Relaxed structures from a DFT study of one Al atom on free-standing monolayer 1H-MoSe2 with two neighbouring empty Se columns

They can include metastable forms and reference structures, such as a clean host or a free molecule. Learned potentials proposed many of the starting structures, and made any amorphous part.

A slab (AlMo27Se50, net moment 1 μB), relaxed in r2SCAN+rVV10:
78
Lattice="14.8664 8.5831 0 -14.8664 8.5831 0 0 0 17" pbc="T T F"
Se 0.838 0.561 6.224
Se 4.162 4.341 6.203
Se -2.425 4.352 6.213
Se -9.08 10.039 6.218
Se 0.801 4.107 6.276
Se -5.768 4.33 6.278
Se 7.493 4.336 6.291
Se 2.511 7.116 6.285
Se -10.93 7.244 6.256
Se -7.494 7.212 6.307
Se -4.125 7.192 6.265
Se -0.789 7.166 6.261
Se 5.856 7.205 6.274
Se 9.231 7.224 6.306
Se -2.43 10.043 6.273
Se 0.876 10.018 6.278
Se 4.162 10.04 6.277
Se -5.744 10.057 6.274
Se 7.506 10.065 6.28
Se 10.944 10.075 6.296
Se -4.019 12.934 6.301
Se -0.711 12.939 6.301
Se 5.754 12.927 6.297
Se 2.445 12.957 6.297
Se -2.215 15.809 6.289
Mo 0.102 2.349 7.921
Mo 4.318 2.532 7.914
Mo -2.24 2.583 7.922
Mo 2.53 5.165 7.916
Mo -7.44 5.278 7.933
Mo -4.12 5.293 7.923
Mo -0.797 5.26 7.92
Mo 5.809 5.295 7.922
Mo -12.71 7.737 7.923
Mo -2.449 8.125 7.922
Mo 0.858 8.104 7.923
Mo 4.174 8.123 7.926
Mo -9.206 8.2 7.93
Mo -5.774 8.154 7.927
Mo 7.523 8.159 7.932
Mo 10.943 8.17 7.941
Mo -7.415 10.973 7.926
Mo -4.073 11.004 7.935
Mo -0.766 10.973 7.937
Mo 2.507 10.989 7.943
Mo 5.812 10.998 7.935
Mo 9.172 11.013 7.932
Mo -5.688 13.877 7.938
Mo -0.376 16.314 7.942
Mo -2.327 13.874 7.971
Mo 0.855 13.922 8.002
Mo 4.071 13.895 7.956
Se 0.805 4.118 9.56
Se -5.759 4.334 9.581
Se 4.155 4.336 9.629
Se 7.479 4.333 9.565
Se -2.419 4.354 9.627
Se 2.508 7.106 9.556
Se -7.49 7.216 9.553
Se -4.122 7.19 9.583
Se -0.79 7.162 9.581
Se 5.85 7.197 9.579
Se 9.219 7.223 9.567
Se -10.93 7.251 9.608
Se -9.089 10.049 9.627
Se -2.435 10.024 9.588
Se 0.876 9.996 9.589
Se 4.168 10.025 9.592
Se -5.751 10.052 9.584
Se 7.508 10.063 9.586
Se 10.948 10.09 9.569
Se -4.047 12.917 9.595
Se -0.744 12.87 9.65
Se 2.48 12.914 9.64
Se 5.773 12.922 9.586
Se -2.222 15.81 9.635
Se 0.895 0.588 9.655
Al 0.335 15.44 10.797

A slab (AlMo27Se50, net moment 1 μB), relaxed in r2SCAN+rVV10:
78
Lattice="14.8664 8.5831 0 -14.8664 8.5831 0 0 0 17" pbc="T T F"
Se 4.161 4.338 6.607
Se -10.955 7.231 6.631
Se -9.061 10.031 6.589
Se 2.496 12.917 6.622
Se 0.819 0.527 6.653
Se 0.795 4.036 6.734
Se -5.753 4.327 6.679
Se -2.411 4.314 6.669
Se 7.5 4.337 6.683
Se -0.781 7.126 6.689
Se 2.506 7.088 6.699
Se -7.489 7.206 6.679
Se -4.107 7.188 6.663
Se 5.862 7.197 6.676
Se 9.24 7.229 6.729
Se -2.411 10.04 6.663
Se 0.873 10.003 6.668
Se 4.168 10.015 6.661
Se -5.727 10.053 6.651
Se 7.51 10.058 6.68
Se 10.925 10.071 6.746
Se -4.007 12.938 6.685
Se 5.776 12.912 6.662
Se -0.699 12.956 6.657
Se -2.246 15.842 6.703
Mo 4.354 2.522 8.302
Mo 2.528 5.135 8.338
Mo -7.441 5.278 8.312
Mo -4.111 5.296 8.335
Mo 5.811 5.289 8.321
Mo -12.74 7.655 8.321
Mo -2.44 8.126 8.326
Mo 0.861 8.096 8.33
Mo 4.178 8.11 8.325
Mo -9.198 8.196 8.3
Mo -5.771 8.151 8.307
Mo 7.522 8.155 8.341
Mo -7.399 10.965 8.305
Mo -4.062 11.002 8.316
Mo -0.754 10.994 8.32
Mo 2.517 10.979 8.314
Mo 5.809 10.994 8.321
Mo 9.147 11.019 8.347
Mo -5.681 13.872 8.334
Mo -2.317 13.91 8.328
Mo 0.964 13.938 8.3
Mo 4.102 13.881 8.311
Mo 0.102 2.261 8.375
Mo -2.348 2.553 8.428
Mo -0.798 5.224 8.371
Mo 10.924 8.173 8.397
Mo -0.45 16.371 8.393
Se -7.495 7.216 9.928
Se 0.818 4.077 9.982
Se 4.173 4.314 10.031
Se -5.783 4.358 9.981
Se 2.512 7.096 9.962
Se -10.92 7.245 9.983
Se -4.127 7.21 9.979
Se -0.783 7.166 9.996
Se 5.847 7.186 9.982
Se 9.192 7.194 9.99
Se -9.064 10.027 10.011
Se -5.739 10.049 9.964
Se -2.416 10.047 9.977
Se 0.878 10.015 9.973
Se 4.161 10.024 9.977
Se 7.475 10.063 9.99
Se -7.377 12.898 9.956
Se -4.012 12.917 9.963
Se 2.49 12.925 9.989
Se 5.771 12.921 9.965
Se -0.678 12.951 9.974
Se -2.464 4.399 10.073
Se 10.811 10.085 10.082
Se 0.928 0.554 10.155
Se -2.278 15.788 10.175
Al -1.481 0.969 10.411

A slab (AlMo27Se50, net moment 1 μB), relaxed in r2SCAN+rVV10:
78
Lattice="14.8664 8.5831 0 -14.8664 8.5831 0 0 0 17" pbc="T T F"
Se 0.778 0.526 6.724
Se -5.755 4.339 6.749
Se 4.183 4.347 6.692
Se -2.408 4.35 6.707
Se 7.515 4.35 6.732
Se -0.769 7.15 6.746
Se -10.962 7.237 6.719
Se -4.106 7.192 6.732
Se 5.865 7.221 6.73
Se 9.225 7.229 6.741
Se -9.028 10.047 6.683
Se -5.709 10.048 6.713
Se -2.397 10.036 6.727
Se 0.896 10.004 6.744
Se 4.181 10.029 6.743
Se 7.517 10.079 6.742
Se -4.02 12.919 6.723
Se -0.705 12.935 6.701
Se 2.489 12.924 6.742
Se -2.257 15.796 6.696
Se 0.809 4.066 6.797
Se 2.52 7.09 6.776
Se -7.496 7.215 6.767
Se 10.956 10.085 6.762
Se 5.762 12.931 6.761
Mo 4.371 2.531 8.389
Mo -2.242 2.572 8.416
Mo 2.546 5.138 8.413
Mo -7.439 5.285 8.398
Mo -4.111 5.302 8.398
Mo -0.784 5.253 8.418
Mo 5.844 5.314 8.372
Mo -12.79 7.645 8.373
Mo -2.432 8.13 8.392
Mo 0.871 8.1 8.403
Mo 4.191 8.118 8.399
Mo -9.191 8.219 8.391
Mo -5.765 8.157 8.383
Mo 7.533 8.164 8.385
Mo 10.927 8.16 8.385
Mo -7.362 10.99 8.362
Mo -4.053 11.001 8.375
Mo -0.744 10.993 8.387
Mo 2.529 10.976 8.404
Mo 5.823 11.002 8.404
Mo 9.183 11.018 8.397
Mo -5.671 13.881 8.37
Mo -2.341 13.869 8.379
Mo 0.872 13.918 8.382
Mo 4.094 13.907 8.416
Mo -0.499 16.295 8.394
Mo 0.082 2.311 8.457
Al -12.001 9.711 9.806
Se -5.756 4.339 10.048
Se 7.521 4.346 10.012
Se 2.525 7.102 10.036
Se -7.484 7.223 10.013
Se -4.114 7.204 10.049
Se 5.876 7.202 10.044
Se 9.222 7.217 10.016
Se -2.409 10.049 10.04
Se -5.716 10.06 10.033
Se 7.523 10.063 10.048
Se 10.945 10.071 10.04
Se -4.027 12.916 10.024
Se 0.81 4.119 10.073
Se 4.222 4.348 10.085
Se -2.425 4.358 10.112
Se -0.782 7.17 10.062
Se -10.933 7.28 10.124
Se 0.882 10.011 10.052
Se 4.182 10.024 10.063
Se -8.991 10.075 10.088
Se -0.717 12.936 10.062
Se 2.462 12.926 10.062
Se 5.776 12.927 10.054
Se -2.296 15.777 10.067
Se 0.592 0.507 10.317

A slab (AlMo27Se50, net moment 1 μB), relaxed in r2SCAN+rVV10:
78
Lattice="14.8664 8.5831 0 -14.8664 8.5831 0 0 0 17" pbc="T T F"
Se 0.692 0.542 6.732
Se -5.764 4.338 6.746
Se 4.213 4.349 6.709
Se -2.432 4.369 6.708
Se -4.098 7.194 6.745
Se 5.871 7.218 6.744
Se -8.997 10.037 6.713
Se -5.689 10.036 6.734
Se -2.387 10.015 6.75
Se 4.169 10.033 6.747
Se 7.502 10.079 6.741
Se 10.914 10.058 6.738
Se -4.017 12.898 6.747
Se -0.703 12.907 6.731
Se 2.459 12.959 6.742
Se -2.247 15.761 6.725
Se 0.799 4.021 6.847
Se -0.759 7.122 6.765
Se 2.53 7.062 6.794
Se -7.472 7.209 6.78
Se 9.228 7.213 6.758
Se -10.976 7.319 6.781
Se 0.901 9.988 6.76
Se -7.343 12.913 6.771
Se 5.742 12.951 6.768
Mo -2.352 2.567 8.4
Mo 4.468 2.585 8.436
Mo 2.564 5.118 8.438
Mo -0.791 5.226 8.432
Mo -7.435 5.282 8.402
Mo -4.123 5.301 8.404
Mo 5.854 5.33 8.408
Mo -5.745 8.15 8.405
Mo -2.419 8.108 8.414
Mo 0.883 8.076 8.418
Mo 4.194 8.122 8.41
Mo -9.164 8.19 8.414
Mo 7.537 8.173 8.395
Mo 10.934 8.153 8.394
Mo -7.316 10.964 8.406
Mo -4.036 10.98 8.402
Mo -0.736 10.969 8.41
Mo 2.523 10.992 8.41
Mo 5.811 11.009 8.401
Mo 9.169 11.013 8.393
Mo -2.336 13.841 8.403
Mo -5.661 13.873 8.397
Mo 0.848 13.924 8.414
Mo 4.051 13.932 8.417
Mo -0.455 16.248 8.423
Mo -0.078 2.247 8.464
Mo -12.789 7.784 8.463
Al 2.322 2.11 9.466
Se 2.537 7.09 10.05
Se -7.463 7.202 10.033
Se 9.225 7.217 10.029
Se 7.51 10.076 10.049
Se -7.327 12.918 10.038
Se 5.753 12.939 10.043
Se 0.791 4.073 10.148
Se -5.768 4.329 10.052
Se -2.46 4.352 10.115
Se -0.767 7.144 10.078
Se -4.106 7.19 10.07
Se 5.886 7.229 10.062
Se -10.924 7.287 10.09
Se -8.964 10.037 10.12
Se -5.684 10.038 10.074
Se -2.394 10.023 10.066
Se 0.902 9.996 10.065
Se 4.178 10.038 10.065
Se 10.91 10.055 10.053
Se -4.022 12.899 10.051
Se -0.712 12.91 10.087
Se 2.459 12.952 10.082
Se -2.287 15.756 10.081
Se 4.265 4.391 10.151
Se 0.588 0.458 10.292

A slab (AlMo27Se50, net moment 1 μB), relaxed in r2SCAN+rVV10:
78
Lattice="14.8664 8.5831 0 -14.8664 8.5831 0 0 0 17" pbc="T T F"
Se 2.243 1.357 6.813
Se -5.797 4.313 6.837
Se 0.768 4.27 6.772
Se 4.1 4.258 6.844
Se -2.498 4.39 6.757
Se 2.49 7.139 6.836
Se -10.907 7.17 6.818
Se -7.501 7.174 6.839
Se -4.174 7.201 6.838
Se -0.835 7.2 6.827
Se 5.83 7.154 6.85
Se -9.168 10.023 6.845
Se -2.487 10.034 6.85
Se 4.139 10.016 6.847
Se 7.479 10.022 6.833
Se 10.878 10.065 6.784
Se 2.409 12.916 6.833
Se 5.736 12.891 6.845
Se -2.111 15.706 6.761
Se 7.456 4.32 6.86
Se 9.255 7.204 6.871
Se -5.818 10.043 6.859
Se 0.845 10.011 6.852
Se -4.079 12.899 6.863
Se -0.778 12.86 6.861
Al -1.154 0.752 7.21
Mo 0.502 2.415 8.391
Mo -2.358 2.58 8.418
Mo -12.663 8 8.45
Mo 3.993 2.335 8.47
Mo 2.432 5.209 8.47
Mo 5.775 5.24 8.498
Mo -7.468 5.261 8.488
Mo -4.139 5.288 8.48
Mo -0.85 5.26 8.45
Mo -9.187 8.116 8.481
Mo -5.835 8.126 8.502
Mo -2.504 8.128 8.498
Mo 0.838 8.102 8.493
Mo 4.152 8.097 8.497
Mo 7.518 8.124 8.49
Mo 11.011 8.172 8.473
Mo -0.813 10.937 8.519
Mo -7.485 10.984 8.505
Mo -4.136 10.987 8.514
Mo 2.484 10.973 8.508
Mo 5.8 10.97 8.493
Mo 9.157 10.974 8.471
Mo -2.405 13.828 8.539
Mo -5.713 13.86 8.51
Mo 0.783 13.88 8.524
Mo 4.044 13.855 8.486
Mo -0.321 16.061 8.64
Se 2.095 1.313 10.071
Se 0.726 4.194 10.11
Se 4.071 4.24 10.124
Se -5.782 4.299 10.126
Se 2.484 7.113 10.141
Se -10.94 7.198 10.116
Se -7.518 7.17 10.143
Se -0.832 7.157 10.132
Se 5.834 7.158 10.141
Se 9.264 7.235 10.109
Se -9.201 10.013 10.135
Se 7.501 10.031 10.137
Se 10.95 10.079 10.099
Se 5.738 12.898 10.133
Se -2.449 4.33 10.166
Se 7.443 4.32 10.151
Se -4.168 7.177 10.154
Se -5.827 10.033 10.159
Se -2.49 10.014 10.174
Se 0.852 9.992 10.165
Se 4.152 10.01 10.154
Se -4.093 12.892 10.177
Se -0.778 12.857 10.195
Se 2.435 12.92 10.181
Se -2.201 15.755 10.243

A slab (AlMo27Se50, net moment 1 μB), relaxed in r2SCAN+rVV10:
78
Lattice="14.8664 8.5831 0 -14.8664 8.5831 0 0 0 17" pbc="T T F"
Se 0.991 0.586 6.721
Al -1.459 0.894 6.74
Se -2.243 15.764 6.716
Se -2.467 4.421 6.833
Se 10.838 10.08 6.776
Se 0.819 4.106 6.908
Se 4.169 4.323 6.857
Se 7.494 4.326 6.927
Se -5.775 4.363 6.902
Se 2.517 7.108 6.924
Se -10.906 7.237 6.898
Se -4.126 7.221 6.908
Se -0.782 7.178 6.893
Se 5.852 7.192 6.902
Se 9.211 7.202 6.895
Se -9.068 10.036 6.869
Se -2.418 10.045 6.908
Se 0.884 10.011 6.912
Se 4.165 10.03 6.905
Se -5.741 10.057 6.919
Se 7.486 10.063 6.89
Se -4.013 12.918 6.918
Se -0.684 12.92 6.897
Se 2.484 12.928 6.899
Se 5.776 12.923 6.914
Se -7.485 7.22 6.95
Mo 0.098 2.3 8.514
Mo -2.388 2.573 8.48
Mo -0.797 5.251 8.524
Mo 7.533 8.157 8.542
Mo 10.936 8.182 8.494
Mo 9.163 11.017 8.527
Mo -0.396 16.3 8.535
Mo 4.333 2.519 8.574
Mo 2.527 5.157 8.552
Mo -7.438 5.281 8.566
Mo -4.115 5.314 8.557
Mo 5.814 5.294 8.562
Mo -12.73 7.664 8.556
Mo -2.439 8.134 8.564
Mo 0.865 8.102 8.559
Mo 4.183 8.12 8.559
Mo -9.187 8.2 8.577
Mo -5.769 8.16 8.577
Mo -7.402 10.976 8.575
Mo -4.061 11.007 8.568
Mo -0.753 10.985 8.566
Mo 2.519 10.981 8.57
Mo 5.817 10.997 8.557
Mo -5.672 13.88 8.552
Mo -2.306 13.891 8.553
Mo 0.909 13.918 8.578
Mo 4.104 13.881 8.567
Se 0.852 0.535 10.226
Se 0.798 4.058 10.162
Se -5.754 4.326 10.201
Se -2.416 4.343 10.23
Se 7.502 4.344 10.199
Se -0.779 7.144 10.206
Se 2.515 7.102 10.191
Se -10.935 7.236 10.237
Se -7.484 7.209 10.202
Se -4.111 7.201 10.228
Se 5.868 7.203 10.207
Se 9.255 7.237 10.16
Se -2.415 10.043 10.226
Se 0.88 10.004 10.221
Se 4.176 10.025 10.222
Se -5.733 10.063 10.231
Se 7.522 10.064 10.195
Se 10.918 10.076 10.155
Se -4.004 12.942 10.2
Se -0.706 12.933 10.236
Se 2.488 12.926 10.249
Se 5.78 12.914 10.216
Se -2.208 15.829 10.199
Se 4.161 4.338 10.271
Se -9.069 10.039 10.284

A slab (AlMo27Se50, net moment 1 μB), relaxed in r2SCAN+rVV10:
78
Lattice="14.8664 8.5831 0 -14.8664 8.5831 0 0 0 17" pbc="T T F"
Se 0.592 0.456 6.708
Se 4.268 4.39 6.849
Se 0.795 4.072 6.852
Se -5.764 4.327 6.948
Se -2.457 4.351 6.885
Se -0.764 7.143 6.922
Se -4.102 7.188 6.93
Se 5.89 7.227 6.938
Se -10.919 7.285 6.909
Se -8.96 10.035 6.88
Se -5.681 10.036 6.926
Se -2.391 10.021 6.934
Se 0.905 9.994 6.936
Se 4.181 10.036 6.935
Se 10.914 10.054 6.947
Se -4.019 12.897 6.949
Se -0.709 12.908 6.913
Se 2.463 12.949 6.918
Se -2.283 15.754 6.918
Se 2.541 7.088 6.951
Se -7.459 7.2 6.967
Se 9.229 7.215 6.971
Se 7.514 10.074 6.951
Se -7.323 12.917 6.963
Se 5.757 12.937 6.957
Al 2.326 2.107 7.534
Mo -0.074 2.246 8.537
Mo -12.784 7.782 8.536
Mo -2.348 2.566 8.6
Mo 4.471 2.583 8.564
Mo 2.567 5.116 8.563
Mo -0.788 5.225 8.569
Mo -7.432 5.28 8.598
Mo -4.119 5.299 8.596
Mo 5.857 5.328 8.592
Mo -5.741 8.148 8.595
Mo -2.415 8.106 8.587
Mo 0.886 8.075 8.583
Mo 4.198 8.12 8.59
Mo -9.161 8.188 8.586
Mo 7.541 8.171 8.606
Mo 10.937 8.152 8.606
Mo -7.313 10.962 8.595
Mo -4.032 10.978 8.598
Mo -0.732 10.967 8.59
Mo 2.527 10.99 8.59
Mo 5.815 11.007 8.599
Mo 9.173 11.011 8.607
Mo -2.332 13.84 8.597
Mo -5.658 13.872 8.604
Mo 0.852 13.922 8.586
Mo 4.055 13.929 8.582
Mo -0.45 16.246 8.576
Se 0.802 4.02 10.154
Se -0.756 7.121 10.236
Se 2.534 7.061 10.206
Se -7.468 7.207 10.22
Se 9.232 7.212 10.242
Se -10.972 7.316 10.219
Se 0.905 9.987 10.24
Se -7.339 12.911 10.229
Se 5.745 12.949 10.232
Se 0.697 0.54 10.267
Se -5.761 4.336 10.254
Se 4.217 4.347 10.291
Se -2.429 4.368 10.292
Se -4.095 7.192 10.256
Se 5.875 7.217 10.256
Se -8.993 10.035 10.287
Se -5.685 10.035 10.266
Se -2.383 10.014 10.251
Se 4.173 10.031 10.253
Se 7.506 10.077 10.259
Se 10.918 10.056 10.261
Se -4.013 12.897 10.253
Se -0.699 12.906 10.269
Se 2.463 12.957 10.258
Se -2.243 15.76 10.275
